Relaxed crystal structures

Mo2AlGe3 (C2), relaxed in r2SCAN:
{"group": "C2", "cell": {"a": 4.812, "b": 8.49, "c": 5.001, "beta": 118}, "sites": [["Mo", "2a", 0, 0, 0], ["Mo", "2b", 0, 0.7501, 0.5], ["Al", "2a", 0, 0.3377, 0], ["Ge", "2a", 0, 0.6658, 0], ["Ge", "2b", 0, 0.084, 0.5], ["Ge", "2b", 0, 0.4086, 0.5]]}

Mo2AlGe3 (P4mm), relaxed in r2SCAN:
{"group": "P4mm", "cell": {"a": 3.293, "c": 8.302}, "sites": [["Mo", "1a", 0, 0, 0], ["Mo", "1b", 0.5, 0.5, 0.5075], ["Al", "1a", 0, 0, 0.3347], ["Ge", "1a", 0, 0, 0.6562], ["Ge", "1b", 0.5, 0.5, 0.1698], ["Ge", "1b", 0.5, 0.5, 0.8387]]}

Mo2AlGe3 (C2), relaxed in r2SCAN:
{"group": "C2", "cell": {"a": 4.821, "b": 8.346, "c": 9.246, "beta": 104.97}, "sites": [["Mo", "4c", 0.3145, 0, 0.1314], ["Al", "4c", 0.3076, 0.3325, 0.123], ["Ge", "4c", 0.3059, 0.6684, 0.1218], ["Mo", "4c", 0.6885, 0.2468, 0.3801], ["Ge", "4c", 0.6806, 0.5796, 0.3729], ["Ge", "4c", 0.6929, 0.9152, 0.3718]]}

Mo4Al3Ge5 (P1), relaxed in r2SCAN:
{"group": "P1", "cell": {"a": 4.835, "b": 4.825, "c": 9.191, "alpha": 97.34, "beta": 105.2, "gamma": 60.09}, "sites": [["Mo", "1a", 0.3145, 0, 0.127], ["Mo", "1a", 0.6898, 0.001, 0.8723], ["Mo", "1a", 0.4417, 0.4963, 0.3833], ["Mo", "1a", 0.0688, 0.4978, 0.6278], ["Al", "1a", 0.981, 0.6661, 0.1286], ["Al", "1a", 0.3704, 0.6619, 0.8792], ["Al", "1a", 0.1022, 0.1601, 0.3746], ["Ge", "1a", 0.6455, 0.3355, 0.1281], ["Ge", "1a", 0.0244, 0.3425, 0.881], ["Ge", "1a", 0.7409, 0.1607, 0.628], ["Ge", "1a", 0.771, 0.8275, 0.3739], ["Ge", "1a", 0.3861, 0.8414, 0.6276]]}

Mo4Al3Ge5 (P1), relaxed in revTPSS:
{"group": "P1", "cell": {"a": 4.801, "b": 4.804, "c": 9.181, "alpha": 97.28, "beta": 105.1, "gamma": 60.13}, "sites": [["Mo", "1a", 0.3145, 0, 0.127], ["Mo", "1a", 0.6897, 0.0012, 0.8724], ["Mo", "1a", 0.4413, 0.4962, 0.3826], ["Mo", "1a", 0.0681, 0.4981, 0.6276], ["Al", "1a", 0.9805, 0.6655, 0.128], ["Al", "1a", 0.3691, 0.6626, 0.8789], ["Al", "1a", 0.1022, 0.1596, 0.375], ["Ge", "1a", 0.6463, 0.3347, 0.1278], ["Ge", "1a", 0.025, 0.3405, 0.8805], ["Ge", "1a", 0.7396, 0.1613, 0.6275], ["Ge", "1a", 0.7717, 0.8272, 0.3739], ["Ge", "1a", 0.3883, 0.8395, 0.6275]]}

Mo4Al3Ge5 (P3212), relaxed in r2SCAN:
{"group": "P3_212", "cell": {"a": 4.819, "c": 26.736}, "sites": [["Mo", "3b", 0.5004, 0.4996, "1/6"], ["Ge", "3b", 0.1599, 0.8401, "1/6"], ["Ge", "3b", 0.836, 0.164, "1/6"], ["Mo", "3a", 0.497, 0.503, "2/3"], ["Ge", "3a", 0.1632, 0.8368, "2/3"], ["Al", "3a", 0.8321, 0.1679, "2/3"], ["Mo", "6c", -0.002, 0.4961, 0.2483], ["Ge", "6c", 0.6665, 0.827, 0.2511], ["Al", "6c", 0.3246, 0.159, 0.2507]]}

Mo4Al3Ge5 (Pm), relaxed in r2SCAN:
{"group": "Pm", "cell": {"a": 6.354, "b": 3.393, "c": 8.783, "beta": 90.24}, "sites": [["Mo", "1a", 0.24, 0, 0.338], ["Mo", "1a", 0.7245, 0, 0.194], ["Mo", "1b", 0.7094, 0.5, 0.697], ["Mo", "1b", 0.2085, 0.5, 0.8434], ["Ge", "1a", 0.1042, 0, 0.0591], ["Ge", "1a", 0.618, 0, 0.4793], ["Ge", "1b", 0.8288, 0.5, 0.9754], ["Ge", "1b", 0.33, 0.5, 0.5615], ["Al", "1a", 0.0303, 0, 0.6384], ["Al", "1a", 0.5283, 0, 0.8954], ["Al", "1b", 0.9153, 0.5, 0.3925], ["Ge", "1b", 0.4112, 0.5, 0.1438]]}

Mo4Al3Ge5 (P3212), relaxed in r2SCAN:
{"group": "P3_212", "cell": {"a": 9.634, "c": 6.686}, "sites": [["Mo", "3b", 0.2524, 0.7476, "1/6"], ["Mo", "3b", 0.7505, 0.2495, "1/6"], ["Mo", "6c", 0.7464, 0.75, 0.1668], ["Ge", "3b", 0.0815, 0.9185, "1/6"], ["Ge", "3b", 0.5843, 0.4157, "1/6"], ["Ge", "6c", 0.588, 0.9252, 0.173], ["Ge", "3b", 0.4201, 0.5799, "1/6"], ["Al", "3b", 0.9189, 0.0811, "1/6"], ["Al", "6c", 0.9147, 0.5823, 0.1689]]}
